Relaxed structures from a DFT study of these cases:
- a 2-atom Au cluster on Ru(0001), with a quarter layer of O in hcp hollows (2×2)
- a single Au adatom on Ru(0001), with a quarter layer of O in hcp hollows (2×2)
- a 3-atom Au cluster on Ru(0001), with a quarter layer of O in hcp hollows (2×2)
- a 4-atom Au cluster on Ru(0001), with a quarter layer of O in hcp hollows (2×2)
- a 5-atom Au cluster on Ru(0001), with a quarter layer of O in hcp hollows (2×2)
- a 6-atom Au cluster on Ru(0001), with a quarter layer of O in hcp hollows (2×2)

They can include metastable forms and reference structures, such as a clean host or a free molecule. Learned potentials proposed many of the starting structures, and made any amorphous part.

A slab (Au4O4Ru64), relaxed in RPBE with the first 32 atoms held:
72
Lattice="10.788 0 0 -5.394 9.3427 0 0 0 26" pbc="T T F"
Ru -0.004 1.56 2
Ru 2.693 1.56 2
Ru 5.39 1.56 2
Ru 8.087 1.56 2
Ru -1.353 3.896 2
Ru 1.344 3.896 2
Ru 4.041 3.896 2
Ru 6.738 3.896 2
Ru -2.701 6.231 2
Ru -0.004 6.231 2
Ru 2.693 6.231 2
Ru 5.39 6.231 2
Ru -4.05 8.567 2
Ru -1.353 8.567 2
Ru 1.344 8.567 2
Ru 4.041 8.567 2
Ru 1.344 0.781 4.126
Ru 4.041 0.781 4.126
Ru 6.738 0.781 4.126
Ru 9.435 0.781 4.126
Ru -0.004 3.117 4.126
Ru 2.693 3.117 4.126
Ru 5.39 3.117 4.126
Ru 8.087 3.117 4.126
Ru -1.353 5.453 4.126
Ru 1.344 5.453 4.126
Ru 4.041 5.453 4.126
Ru 6.738 5.453 4.126
Ru -2.701 7.788 4.126
Ru -0.004 7.788 4.126
Ru 2.693 7.788 4.126
Ru 5.39 7.788 4.126
Ru 2.699 1.533 6.331
Ru 8.09 1.538 6.313
Ru -0.005 1.561 6.266
Ru 5.396 1.564 6.274
Ru -1.335 3.906 6.296
Ru 1.33 3.904 6.302
Ru 4.054 3.906 6.322
Ru 6.721 3.909 6.313
Ru -2.7 6.23 6.266
Ru -0.004 6.215 6.302
Ru 2.693 6.231 6.264
Ru 5.388 6.202 6.333
Ru -4.035 8.575 6.316
Ru -1.373 8.586 6.331
Ru 1.36 8.573 6.322
Ru 4.015 8.58 6.333
Ru 8.086 3.117 8.346
Ru 2.696 3.123 8.363
Ru -0.002 3.22 8.422
Ru -1.262 5.403 8.422
Ru 1.257 5.402 8.425
Ru 0.002 7.788 8.363
Ru 5.382 7.784 8.393
Ru 3.982 0.747 8.523
Ru 1.394 0.761 8.456
Ru 6.795 0.753 8.456
Ru 9.365 0.77 8.478
Ru 5.394 3.181 8.457
Ru 4.098 5.402 8.51
Ru 6.693 5.398 8.479
Ru -2.694 7.841 8.456
Ru 2.678 7.863 8.51
O -0.006 1.674 9.631
O -2.604 6.173 9.632
O 5.431 1.583 9.673
O 2.57 6.161 9.651
Au 5.459 6.202 10.782
Au 4.049 8.642 10.781
Au -2.856 9.255 10.786
Au -4.672 8.21 12.576

A slab (Au4O4Ru64), relaxed in PBEsol with the first 32 atoms held:
72
Lattice="10.788 0 0 -5.394 9.3427 0 0 0 26" pbc="T T F"
Ru -0.004 1.56 2
Ru 2.693 1.56 2
Ru 5.39 1.56 2
Ru 8.087 1.56 2
Ru -1.353 3.896 2
Ru 1.344 3.896 2
Ru 4.041 3.896 2
Ru 6.738 3.896 2
Ru -2.701 6.231 2
Ru -0.004 6.231 2
Ru 2.693 6.231 2
Ru 5.39 6.231 2
Ru -4.05 8.567 2
Ru -1.353 8.567 2
Ru 1.344 8.567 2
Ru 4.041 8.567 2
Ru 1.344 0.781 4.126
Ru 4.041 0.781 4.126
Ru 6.738 0.781 4.126
Ru 9.435 0.781 4.126
Ru -0.004 3.117 4.126
Ru 2.693 3.117 4.126
Ru 5.39 3.117 4.126
Ru 8.087 3.117 4.126
Ru -1.353 5.453 4.126
Ru 1.344 5.453 4.126
Ru 4.041 5.453 4.126
Ru 6.738 5.453 4.126
Ru -2.701 7.788 4.126
Ru -0.004 7.788 4.126
Ru 2.693 7.788 4.126
Ru 5.39 7.788 4.126
Ru -0.006 1.564 6.218
Ru 5.397 1.564 6.227
Ru -1.332 3.908 6.243
Ru 1.327 3.906 6.248
Ru -2.698 6.227 6.218
Ru -0.004 6.211 6.248
Ru 2.692 6.231 6.219
Ru -4.031 8.577 6.248
Ru 2.7 1.532 6.268
Ru 8.088 1.537 6.254
Ru 4.056 3.905 6.262
Ru 6.719 3.908 6.254
Ru 5.39 6.196 6.264
Ru -1.373 8.586 6.268
Ru 1.359 8.574 6.262
Ru 4.011 8.584 6.264
Ru 8.086 3.116 8.25
Ru 1.396 0.76 8.337
Ru 6.798 0.751 8.349
Ru 2.696 3.122 8.265
Ru -0.002 3.223 8.323
Ru 5.393 3.184 8.349
Ru -1.26 5.402 8.323
Ru 1.256 5.402 8.326
Ru -2.694 7.844 8.337
Ru 0.002 7.788 8.265
Ru 5.384 7.785 8.271
Ru 3.972 0.742 8.4
Ru 9.362 0.771 8.358
Ru 4.105 5.402 8.387
Ru 6.693 5.394 8.359
Ru 2.68 7.869 8.387
O 5.418 1.576 9.503
O -0.007 1.65 9.47
O -2.624 6.184 9.47
O 2.597 6.176 9.483
Au 5.464 6.245 10.562
Au 4.089 8.625 10.562
Au -2.864 9.252 10.581
Au -4.656 8.218 12.25

A slab (Au5O4Ru64), relaxed in r2SCAN+rVV10 with the first 32 atoms held:
73
Lattice="10.788 0 0 -5.394 9.3427 0 0 0 26" pbc="T T F"
Ru -0.004 1.56 2
Ru 2.693 1.56 2
Ru 5.39 1.56 2
Ru 8.087 1.56 2
Ru -1.353 3.896 2
Ru 1.344 3.896 2
Ru 4.041 3.896 2
Ru 6.738 3.896 2
Ru -2.701 6.231 2
Ru -0.004 6.231 2
Ru 2.693 6.231 2
Ru 5.39 6.231 2
Ru -4.05 8.567 2
Ru -1.353 8.567 2
Ru 1.344 8.567 2
Ru 4.041 8.567 2
Ru 1.344 0.781 4.126
Ru 4.041 0.781 4.126
Ru 6.738 0.781 4.126
Ru 9.435 0.781 4.126
Ru -0.004 3.117 4.126
Ru 2.693 3.117 4.126
Ru 5.39 3.117 4.126
Ru 8.087 3.117 4.126
Ru -1.353 5.453 4.126
Ru 1.344 5.453 4.126
Ru 4.041 5.453 4.126
Ru 6.738 5.453 4.126
Ru -2.701 7.788 4.126
Ru -0.004 7.788 4.126
Ru 2.693 7.788 4.126
Ru 5.39 7.788 4.126
Ru -0.007 1.564 6.218
Ru 5.388 1.558 6.243
Ru -1.337 3.904 6.249
Ru 1.326 3.904 6.249
Ru -2.712 6.226 6.23
Ru -0.006 6.215 6.246
Ru 2.699 6.227 6.231
Ru 2.684 1.541 6.264
Ru 8.093 1.542 6.265
Ru 4.054 3.902 6.274
Ru 6.725 3.901 6.273
Ru 5.388 6.222 6.274
Ru -4.024 8.585 6.272
Ru -1.373 8.576 6.259
Ru 1.364 8.578 6.259
Ru 4.015 8.584 6.271
Ru 2.688 3.116 8.287
Ru 8.092 3.116 8.288
Ru -0.005 3.227 8.335
Ru -1.252 5.395 8.328
Ru 1.238 5.393 8.328
Ru -0.004 7.79 8.258
Ru 5.389 7.794 8.31
Ru 3.953 0.724 8.35
Ru 6.822 0.726 8.35
Ru 1.413 0.768 8.377
Ru 9.361 0.767 8.378
Ru 5.388 3.15 8.382
Ru 4.082 5.415 8.384
Ru 6.691 5.413 8.384
Ru -2.681 7.883 8.361
Ru 2.67 7.883 8.361
O 5.387 1.414 9.491
O -0.006 1.671 9.5
O -2.573 6.25 9.465
O 2.558 6.249 9.464
Au 3.948 3.84 10.614
Au 6.83 3.839 10.614
Au -4.01 8.566 10.62
Au 3.999 8.565 10.62
Au 5.389 6.208 10.822

A slab (Au5O4Ru64), relaxed in r2SCAN+rVV10 with the first 32 atoms held:
73
Lattice="10.788 0 0 -5.394 9.3427 0 0 0 26" pbc="T T F"
Ru -0.004 1.56 2
Ru 2.693 1.56 2
Ru 5.39 1.56 2
Ru 8.087 1.56 2
Ru -1.353 3.896 2
Ru 1.344 3.896 2
Ru 4.041 3.896 2
Ru 6.738 3.896 2
Ru -2.701 6.231 2
Ru -0.004 6.231 2
Ru 2.693 6.231 2
Ru 5.39 6.231 2
Ru -4.05 8.567 2
Ru -1.353 8.567 2
Ru 1.344 8.567 2
Ru 4.041 8.567 2
Ru 1.344 0.781 4.126
Ru 4.041 0.781 4.126
Ru 6.738 0.781 4.126
Ru 9.435 0.781 4.126
Ru -0.004 3.117 4.126
Ru 2.693 3.117 4.126
Ru 5.39 3.117 4.126
Ru 8.087 3.117 4.126
Ru -1.353 5.453 4.126
Ru 1.344 5.453 4.126
Ru 4.041 5.453 4.126
Ru 6.738 5.453 4.126
Ru -2.701 7.788 4.126
Ru -0.004 7.788 4.126
Ru 2.693 7.788 4.126
Ru 5.39 7.788 4.126
Ru -0.007 1.556 6.241
Ru 5.379 1.555 6.234
Ru -2.696 6.234 6.234
Ru 2.693 6.233 6.212
Ru 2.693 1.549 6.276
Ru 8.078 1.547 6.255
Ru -1.335 3.906 6.261
Ru 1.321 3.92 6.271
Ru 4.056 3.905 6.261
Ru 6.718 3.911 6.254
Ru -0.001 6.217 6.267
Ru 5.389 6.21 6.256
Ru -4.039 8.573 6.276
Ru -1.373 8.571 6.274
Ru 1.371 8.579 6.265
Ru 4.02 8.568 6.254
Ru 9.325 0.722 8.329
Ru 2.689 3.123 8.307
Ru 8.084 3.119 8.26
Ru 5.389 3.243 8.333
Ru -1.263 5.398 8.345
Ru 4.138 5.403 8.342
Ru 6.651 5.394 8.347
Ru -0.007 7.789 8.302
Ru 5.379 7.783 8.284
Ru 1.381 0.744 8.378
Ru 6.819 0.748 8.366
Ru 3.982 0.751 8.382
Ru -0.024 3.219 8.367
Ru 1.283 5.438 8.372
Ru -2.713 7.824 8.383
Ru 2.714 7.864 8.367
O -0.146 1.576 9.456
O 5.446 1.675 9.461
O -2.69 6.097 9.487
O 2.78 6.231 9.499
Au 1.364 3.915 10.602
Au -4.158 8.492 10.609
Au 1.285 8.499 10.593
Au 2.669 1.6 10.728
Au -1.371 8.561 10.737

A slab (Au5O4Ru64), relaxed in r2SCAN+rVV10 with the first 32 atoms held:
73
Lattice="10.788 0 0 -5.394 9.3427 0 0 0 26" pbc="T T F"
Ru -0.004 1.56 2
Ru 2.693 1.56 2
Ru 5.39 1.56 2
Ru 8.087 1.56 2
Ru -1.353 3.896 2
Ru 1.344 3.896 2
Ru 4.041 3.896 2
Ru 6.738 3.896 2
Ru -2.701 6.231 2
Ru -0.004 6.231 2
Ru 2.693 6.231 2
Ru 5.39 6.231 2
Ru -4.05 8.567 2
Ru -1.353 8.567 2
Ru 1.344 8.567 2
Ru 4.041 8.567 2
Ru 1.344 0.781 4.126
Ru 4.041 0.781 4.126
Ru 6.738 0.781 4.126
Ru 9.435 0.781 4.126
Ru -0.004 3.117 4.126
Ru 2.693 3.117 4.126
Ru 5.39 3.117 4.126
Ru 8.087 3.117 4.126
Ru -1.353 5.453 4.126
Ru 1.344 5.453 4.126
Ru 4.041 5.453 4.126
Ru 6.738 5.453 4.126
Ru -2.701 7.788 4.126
Ru -0.004 7.788 4.126
Ru 2.693 7.788 4.126
Ru 5.39 7.788 4.126
Ru -0.004 1.559 6.249
Ru 5.39 1.564 6.226
Ru 6.72 3.909 6.248
Ru -2.705 6.228 6.219
Ru 2.695 6.24 6.229
Ru 2.696 1.537 6.255
Ru 8.088 1.538 6.266
Ru -1.335 3.91 6.265
Ru 1.327 3.91 6.263
Ru 4.059 3.907 6.251
Ru -0.002 6.197 6.274
Ru 5.389 6.209 6.252
Ru -4.031 8.571 6.258
Ru -1.384 8.58 6.263
Ru 1.362 8.58 6.27
Ru 4.026 8.576 6.264
Ru 1.425 0.737 8.348
Ru 2.691 3.116 8.261
Ru 8.091 3.122 8.28
Ru 5.385 3.238 8.334
Ru 4.137 5.406 8.335
Ru 6.645 5.395 8.335
Ru -0.01 7.784 8.291
Ru 5.384 7.791 8.265
Ru 3.95 0.745 8.367
Ru 6.788 0.76 8.389
Ru 9.396 0.75 8.393
Ru 0.004 3.204 8.369
Ru -1.292 5.399 8.383
Ru 1.288 5.404 8.389
Ru -2.72 7.855 8.376
Ru 2.703 7.868 8.386
O 0.091 1.568 9.508
O 5.303 1.672 9.473
O -2.796 6.169 9.497
O 2.793 6.179 9.498
Au 8.12 1.683 10.594
Au 0.007 6.141 10.621
Au -1.492 8.635 10.618
Au 1.416 8.613 10.683
Au -0.094 7.794 12.758

A slab (Au5O4Ru64), relaxed in r2SCAN+rVV10 with the first 32 atoms held:
73
Lattice="10.788 0 0 -5.394 9.3427 0 0 0 26" pbc="T T F"
Ru -0.004 1.56 2
Ru 2.693 1.56 2
Ru 5.39 1.56 2
Ru 8.087 1.56 2
Ru -1.353 3.896 2
Ru 1.344 3.896 2
Ru 4.041 3.896 2
Ru 6.738 3.896 2
Ru -2.701 6.231 2
Ru -0.004 6.231 2
Ru 2.693 6.231 2
Ru 5.39 6.231 2
Ru -4.05 8.567 2
Ru -1.353 8.567 2
Ru 1.344 8.567 2
Ru 4.041 8.567 2
Ru 1.344 0.781 4.126
Ru 4.041 0.781 4.126
Ru 6.738 0.781 4.126
Ru 9.435 0.781 4.126
Ru -0.004 3.117 4.126
Ru 2.693 3.117 4.126
Ru 5.39 3.117 4.126
Ru 8.087 3.117 4.126
Ru -1.353 5.453 4.126
Ru 1.344 5.453 4.126
Ru 4.041 5.453 4.126
Ru 6.738 5.453 4.126
Ru -2.701 7.788 4.126
Ru -0.004 7.788 4.126
Ru 2.693 7.788 4.126
Ru 5.39 7.788 4.126
Ru -0.004 1.57 6.233
Ru 5.392 1.553 6.221
Ru 4.06 3.901 6.248
Ru -2.696 6.235 6.24
Ru 2.691 6.237 6.229
Ru 1.365 8.581 6.249
Ru 2.691 1.524 6.274
Ru 8.088 1.539 6.258
Ru -1.342 3.901 6.272
Ru 1.323 3.91 6.268
Ru 6.717 3.911 6.268
Ru -0.005 6.209 6.264
Ru 5.397 6.204 6.266
Ru -4.037 8.577 6.269
Ru -1.371 8.581 6.262
Ru 4.024 8.579 6.256
Ru 6.833 0.726 8.339
Ru 9.342 0.735 8.342
Ru 2.689 3.11 8.279
Ru 8.093 3.118 8.275
Ru 5.396 3.163 8.339
Ru 4.114 5.415 8.329
Ru -0.006 7.794 8.277
Ru 5.392 7.794 8.271
Ru 2.7 7.907 8.336
Ru 1.41 0.734 8.404
Ru 3.99 0.723 8.373
Ru -0.011 3.196 8.396
Ru -1.312 5.425 8.387
Ru 1.294 5.443 8.373
Ru 6.645 5.399 8.392
Ru -2.706 7.872 8.361
O -0.103 1.504 9.505
O 5.466 1.509 9.493
O -2.77 6.253 9.503
O 2.78 6.317 9.463
Au 2.76 1.602 10.591
Au 5.212 4.552 10.604
Au -0.017 6.323 10.592
Au 1.384 3.963 10.66
Au 3.456 3.541 12.332

A slab (Au5O4Ru64), relaxed in RPBE with the first 32 atoms held:
73
Lattice="10.788 0 0 -5.394 9.3427 0 0 0 26" pbc="T T F"
Ru -0.004 1.56 2
Ru 2.693 1.56 2
Ru 5.39 1.56 2
Ru 8.087 1.56 2
Ru -1.353 3.896 2
Ru 1.344 3.896 2
Ru 4.041 3.896 2
Ru 6.738 3.896 2
Ru -2.701 6.231 2
Ru -0.004 6.231 2
Ru 2.693 6.231 2
Ru 5.39 6.231 2
Ru -4.05 8.567 2
Ru -1.353 8.567 2
Ru 1.344 8.567 2
Ru 4.041 8.567 2
Ru 1.344 0.781 4.126
Ru 4.041 0.781 4.126
Ru 6.738 0.781 4.126
Ru 9.435 0.781 4.126
Ru -0.004 3.117 4.126
Ru 2.693 3.117 4.126
Ru 5.39 3.117 4.126
Ru 8.087 3.117 4.126
Ru -1.353 5.453 4.126
Ru 1.344 5.453 4.126
Ru 4.041 5.453 4.126
Ru 6.738 5.453 4.126
Ru -2.701 7.788 4.126
Ru -0.004 7.788 4.126
Ru 2.693 7.788 4.126
Ru 5.39 7.788 4.126
Ru 2.684 1.544 6.316
Ru 8.095 1.544 6.316
Ru -0.004 1.561 6.257
Ru 5.39 1.561 6.285
Ru -1.341 3.901 6.296
Ru 1.333 3.901 6.296
Ru 4.054 3.901 6.334
Ru 6.726 3.901 6.333
Ru -2.712 6.226 6.272
Ru -0.004 6.217 6.292
Ru 2.703 6.226 6.272
Ru 5.39 6.224 6.342
Ru -4.033 8.579 6.333
Ru -1.372 8.575 6.309
Ru 1.364 8.575 6.309
Ru 4.025 8.579 6.333
Ru -0.004 7.788 8.34
Ru 3.965 0.726 8.44
Ru 6.814 0.726 8.44
Ru 2.69 3.116 8.381
Ru 8.09 3.116 8.381
Ru -0.004 3.218 8.417
Ru -1.256 5.4 8.412
Ru 1.248 5.4 8.412
Ru 5.39 7.794 8.429
Ru 1.409 0.772 8.478
Ru 9.371 0.772 8.478
Ru 5.39 3.142 8.499
Ru 4.083 5.415 8.5
Ru 6.697 5.415 8.5
Ru -2.68 7.875 8.462
Ru 2.672 7.875 8.461
O 5.39 1.384 9.642
O -0.004 1.692 9.643
O -2.544 6.251 9.611
O 2.536 6.251 9.611
Au 3.913 3.806 10.804
Au 6.867 3.806 10.804
Au -3.977 8.598 10.809
Au 3.969 8.598 10.809
Au 5.39 6.206 11.05

A slab (Au5O4Ru64), relaxed in PBEsol with the first 32 atoms held:
73
Lattice="10.788 0 0 -5.394 9.3427 0 0 0 26" pbc="T T F"
Ru -0.004 1.56 2
Ru 2.693 1.56 2
Ru 5.39 1.56 2
Ru 8.087 1.56 2
Ru -1.353 3.896 2
Ru 1.344 3.896 2
Ru 4.041 3.896 2
Ru 6.738 3.896 2
Ru -2.701 6.231 2
Ru -0.004 6.231 2
Ru 2.693 6.231 2
Ru 5.39 6.231 2
Ru -4.05 8.567 2
Ru -1.353 8.567 2
Ru 1.344 8.567 2
Ru 4.041 8.567 2
Ru 1.344 0.781 4.126
Ru 4.041 0.781 4.126
Ru 6.738 0.781 4.126
Ru 9.435 0.781 4.126
Ru -0.004 3.117 4.126
Ru 2.693 3.117 4.126
Ru 5.39 3.117 4.126
Ru 8.087 3.117 4.126
Ru -1.353 5.453 4.126
Ru 1.344 5.453 4.126
Ru 4.041 5.453 4.126
Ru 6.738 5.453 4.126
Ru -2.701 7.788 4.126
Ru -0.004 7.788 4.126
Ru 2.693 7.788 4.126
Ru 5.39 7.788 4.126
Ru -0.004 1.562 6.213
Ru 5.39 1.558 6.236
Ru -1.337 3.902 6.241
Ru 1.329 3.902 6.241
Ru -2.709 6.226 6.224
Ru -0.004 6.216 6.237
Ru 2.701 6.226 6.224
Ru 2.685 1.543 6.257
Ru 8.095 1.543 6.257
Ru 4.053 3.9 6.266
Ru 6.727 3.901 6.266
Ru 5.39 6.222 6.266
Ru -4.025 8.583 6.264
Ru -1.371 8.576 6.251
Ru 1.363 8.576 6.251
Ru 4.017 8.583 6.264
Ru -0.004 7.789 8.247
Ru 3.961 0.727 8.336
Ru 6.82 0.727 8.336
Ru 2.688 3.116 8.282
Ru 8.092 3.116 8.282
Ru -0.004 3.22 8.32
Ru -1.252 5.396 8.314
Ru 1.244 5.396 8.314
Ru 5.39 7.793 8.301
Ru -2.678 7.878 8.347
Ru 2.67 7.877 8.347
Ru 1.412 0.769 8.364
Ru 9.368 0.769 8.365
Ru 5.39 3.142 8.365
Ru 4.081 5.418 8.369
Ru 6.699 5.418 8.37
O -2.568 6.248 9.449
O 2.56 6.248 9.449
O 5.39 1.415 9.476
O -0.004 1.669 9.484
Au 6.813 3.85 10.584
Au 3.968 3.85 10.584
Au -4.02 8.556 10.588
Au 4.012 8.556 10.588
Au 5.391 6.208 10.784

A slab (Au5O4Ru64), relaxed in RPBE with the first 32 atoms held:
73
Lattice="10.788 0 0 -5.394 9.3427 0 0 0 26" pbc="T T F"
Ru -0.004 1.56 2
Ru 2.693 1.56 2
Ru 5.39 1.56 2
Ru 8.087 1.56 2
Ru -1.353 3.896 2
Ru 1.344 3.896 2
Ru 4.041 3.896 2
Ru 6.738 3.896 2
Ru -2.701 6.231 2
Ru -0.004 6.231 2
Ru 2.693 6.231 2
Ru 5.39 6.231 2
Ru -4.05 8.567 2
Ru -1.353 8.567 2
Ru 1.344 8.567 2
Ru 4.041 8.567 2
Ru 1.344 0.781 4.126
Ru 4.041 0.781 4.126
Ru 6.738 0.781 4.126
Ru 9.435 0.781 4.126
Ru -0.004 3.117 4.126
Ru 2.693 3.117 4.126
Ru 5.39 3.117 4.126
Ru 8.087 3.117 4.126
Ru -1.353 5.453 4.126
Ru 1.344 5.453 4.126
Ru 4.041 5.453 4.126
Ru 6.738 5.453 4.126
Ru -2.701 7.788 4.126
Ru -0.004 7.788 4.126
Ru 2.693 7.788 4.126
Ru 5.39 7.788 4.126
Ru 2.697 1.539 6.304
Ru 8.087 1.541 6.324
Ru -0.006 1.558 6.29
Ru 5.392 1.56 6.27
Ru -1.337 3.909 6.318
Ru 1.329 3.909 6.316
Ru 4.054 3.905 6.293
Ru 6.725 3.905 6.292
Ru -2.702 6.229 6.26
Ru -0.002 6.205 6.335
Ru 2.692 6.241 6.27
Ru 5.388 6.215 6.294
Ru -4.032 8.568 6.307
Ru -1.376 8.575 6.324
Ru 1.357 8.578 6.336
Ru 4.025 8.576 6.321
Ru 2.692 3.117 8.343
Ru 1.42 0.739 8.434
Ru 8.088 3.12 8.369
Ru 5.382 3.229 8.413
Ru 4.13 5.409 8.418
Ru 6.649 5.399 8.415
Ru -0.01 7.785 8.402
Ru 5.386 7.789 8.351
Ru 3.954 0.749 8.47
Ru 6.788 0.763 8.513
Ru 9.404 0.754 8.503
Ru 0.007 3.19 8.461
Ru -1.298 5.402 8.486
Ru 1.297 5.407 8.495
Ru -2.722 7.843 8.484
Ru 2.704 7.86 8.494
O 5.285 1.7 9.618
O -2.82 6.149 9.642
O 2.817 6.165 9.646
O 0.117 1.562 9.658
Au 8.134 1.757 10.785
Au 0.007 6.111 10.805
Au -1.528 8.644 10.804
Au 1.419 8.632 10.886
Au -0.119 7.776 13.02

A slab (Au5O4Ru64), relaxed in PBEsol with the first 32 atoms held:
73
Lattice="10.788 0 0 -5.394 9.3427 0 0 0 26" pbc="T T F"
Ru -0.004 1.56 2
Ru 2.693 1.56 2
Ru 5.39 1.56 2
Ru 8.087 1.56 2
Ru -1.353 3.896 2
Ru 1.344 3.896 2
Ru 4.041 3.896 2
Ru 6.738 3.896 2
Ru -2.701 6.231 2
Ru -0.004 6.231 2
Ru 2.693 6.231 2
Ru 5.39 6.231 2
Ru -4.05 8.567 2
Ru -1.353 8.567 2
Ru 1.344 8.567 2
Ru 4.041 8.567 2
Ru 1.344 0.781 4.126
Ru 4.041 0.781 4.126
Ru 6.738 0.781 4.126
Ru 9.435 0.781 4.126
Ru -0.004 3.117 4.126
Ru 2.693 3.117 4.126
Ru 5.39 3.117 4.126
Ru 8.087 3.117 4.126
Ru -1.353 5.453 4.126
Ru 1.344 5.453 4.126
Ru 4.041 5.453 4.126
Ru 6.738 5.453 4.126
Ru -2.701 7.788 4.126
Ru -0.004 7.788 4.126
Ru 2.693 7.788 4.126
Ru 5.39 7.788 4.126
Ru 2.695 1.539 6.247
Ru -0.004 1.56 6.239
Ru 5.39 1.563 6.222
Ru 4.057 3.906 6.242
Ru 6.722 3.908 6.241
Ru -2.704 6.228 6.215
Ru 2.694 6.24 6.223
Ru 5.389 6.211 6.243
Ru -4.033 8.571 6.25
Ru 8.088 1.54 6.259
Ru -1.337 3.908 6.258
Ru 1.328 3.908 6.256
Ru -0.002 6.199 6.266
Ru -1.381 8.579 6.256
Ru 1.361 8.578 6.262
Ru 4.028 8.574 6.258
Ru 1.421 0.739 8.334
Ru 2.692 3.116 8.25
Ru 8.091 3.123 8.275
Ru 5.385 3.234 8.319
Ru 4.133 5.407 8.32
Ru 6.648 5.399 8.32
Ru -0.009 7.784 8.283
Ru 5.386 7.79 8.255
Ru 3.953 0.75 8.353
Ru 6.784 0.762 8.373
Ru 9.404 0.753 8.375
Ru 0.004 3.197 8.355
Ru -1.296 5.401 8.369
Ru 1.293 5.405 8.373
Ru -2.72 7.853 8.361
Ru 2.704 7.862 8.373
O 0.092 1.567 9.494
O 5.305 1.673 9.457
O -2.796 6.176 9.477
O 2.793 6.177 9.48
Au 8.121 1.643 10.56
Au 0.011 6.159 10.59
Au -1.463 8.62 10.586
Au 1.405 8.607 10.657
Au -0.088 7.787 12.732

A slab (Au6O4Ru64), relaxed in r2SCAN+rVV10 with the first 32 atoms held:
74
Lattice="10.788 0 0 -5.394 9.3427 0 0 0 26" pbc="T T F"
Ru -0.004 1.56 2
Ru 2.693 1.56 2
Ru 5.39 1.56 2
Ru 8.087 1.56 2
Ru -1.353 3.896 2
Ru 1.344 3.896 2
Ru 4.041 3.896 2
Ru 6.738 3.896 2
Ru -2.701 6.231 2
Ru -0.004 6.231 2
Ru 2.693 6.231 2
Ru 5.39 6.231 2
Ru -4.05 8.567 2
Ru -1.353 8.567 2
Ru 1.344 8.567 2
Ru 4.041 8.567 2
Ru 1.344 0.781 4.126
Ru 4.041 0.781 4.126
Ru 6.738 0.781 4.126
Ru 9.435 0.781 4.126
Ru -0.004 3.117 4.126
Ru 2.693 3.117 4.126
Ru 5.39 3.117 4.126
Ru 8.087 3.117 4.126
Ru -1.353 5.453 4.126
Ru 1.344 5.453 4.126
Ru 4.041 5.453 4.126
Ru 6.738 5.453 4.126
Ru -2.701 7.788 4.126
Ru -0.004 7.788 4.126
Ru 2.693 7.788 4.126
Ru 5.39 7.788 4.126
Ru -0.004 1.553 6.239
Ru 5.384 1.563 6.239
Ru -2.695 6.235 6.239
Ru 2.693 6.231 6.21
Ru 2.697 1.542 6.277
Ru 8.081 1.543 6.256
Ru -1.335 3.899 6.256
Ru 1.32 3.914 6.263
Ru 4.051 3.905 6.259
Ru 6.727 3.909 6.256
Ru -0.001 6.218 6.26
Ru 5.387 6.201 6.264
Ru -4.036 8.579 6.277
Ru -1.37 8.573 6.277
Ru 1.372 8.579 6.263
Ru 4.028 8.571 6.259
Ru 9.332 0.723 8.33
Ru 2.69 3.123 8.303
Ru 8.086 3.117 8.26
Ru 5.391 3.236 8.33
Ru -1.251 5.392 8.33
Ru 0.002 7.788 8.303
Ru 5.386 7.783 8.303
Ru 1.391 0.75 8.377
Ru 3.991 0.756 8.377
Ru 6.824 0.754 8.364
Ru -0.024 3.204 8.364
Ru 1.265 5.425 8.353
Ru 4.105 5.397 8.353
Ru 6.672 5.392 8.364
Ru -2.698 7.844 8.377
Ru 2.709 7.871 8.353
O -0.133 1.553 9.466
O 5.448 1.675 9.466
O -2.631 6.123 9.466
O 2.693 6.231 9.481
Au 1.381 3.907 10.598
Au 5.361 6.258 10.598
Au 1.336 8.528 10.598
Au 2.675 1.591 10.731
Au -4.067 8.536 10.732
Au -1.317 8.566 10.732

A slab (Au6O4Ru64), relaxed in r2SCAN+rVV10 with the first 32 atoms held:
74
Lattice="10.788 0 0 -5.394 9.3427 0 0 0 26" pbc="T T F"
Ru -0.004 1.56 2
Ru 2.693 1.56 2
Ru 5.39 1.56 2
Ru 8.087 1.56 2
Ru -1.353 3.896 2
Ru 1.344 3.896 2
Ru 4.041 3.896 2
Ru 6.738 3.896 2
Ru -2.701 6.231 2
Ru -0.004 6.231 2
Ru 2.693 6.231 2
Ru 5.39 6.231 2
Ru -4.05 8.567 2
Ru -1.353 8.567 2
Ru 1.344 8.567 2
Ru 4.041 8.567 2
Ru 1.344 0.781 4.126
Ru 4.041 0.781 4.126
Ru 6.738 0.781 4.126
Ru 9.435 0.781 4.126
Ru -0.004 3.117 4.126
Ru 2.693 3.117 4.126
Ru 5.39 3.117 4.126
Ru 8.087 3.117 4.126
Ru -1.353 5.453 4.126
Ru 1.344 5.453 4.126
Ru 4.041 5.453 4.126
Ru 6.738 5.453 4.126
Ru -2.701 7.788 4.126
Ru -0.004 7.788 4.126
Ru 2.693 7.788 4.126
Ru 5.39 7.788 4.126
Ru 2.698 1.545 6.249
Ru 0.002 1.563 6.236
Ru 5.387 1.559 6.216
Ru -2.689 6.225 6.237
Ru 2.694 6.232 6.242
Ru -4.038 8.569 6.249
Ru 8.086 1.528 6.271
Ru -1.341 3.898 6.276
Ru 1.327 3.906 6.275
Ru 4.057 3.902 6.257
Ru 6.711 3.91 6.264
Ru 0.002 6.209 6.274
Ru 5.388 6.212 6.255
Ru -1.376 8.586 6.256
Ru 1.357 8.577 6.266
Ru 4.019 8.581 6.26
Ru 1.436 0.723 8.326
Ru 2.697 3.112 8.285
Ru 8.079 3.11 8.31
Ru 4.12 5.415 8.348
Ru 6.635 5.414 8.347
Ru -0.005 7.787 8.3
Ru 5.387 7.787 8.258
Ru -2.71 7.894 8.348
Ru 2.698 7.888 8.349
Ru 6.792 0.73 8.366
Ru 9.367 0.711 8.363
Ru 3.953 0.755 8.351
Ru 0.008 3.164 8.381
Ru 5.367 3.209 8.359
Ru -1.283 5.411 8.377
Ru 1.321 5.428 8.381
O -2.788 6.272 9.434
O 0.043 1.436 9.474
O 5.326 1.578 9.482
O 2.793 6.309 9.502
Au 8.091 1.488 10.626
Au 1.431 3.842 10.617
Au 6.72 3.92 10.619
Au -1.271 8.553 10.592
Au 0.005 6.228 10.742
Au -1.347 3.857 10.834
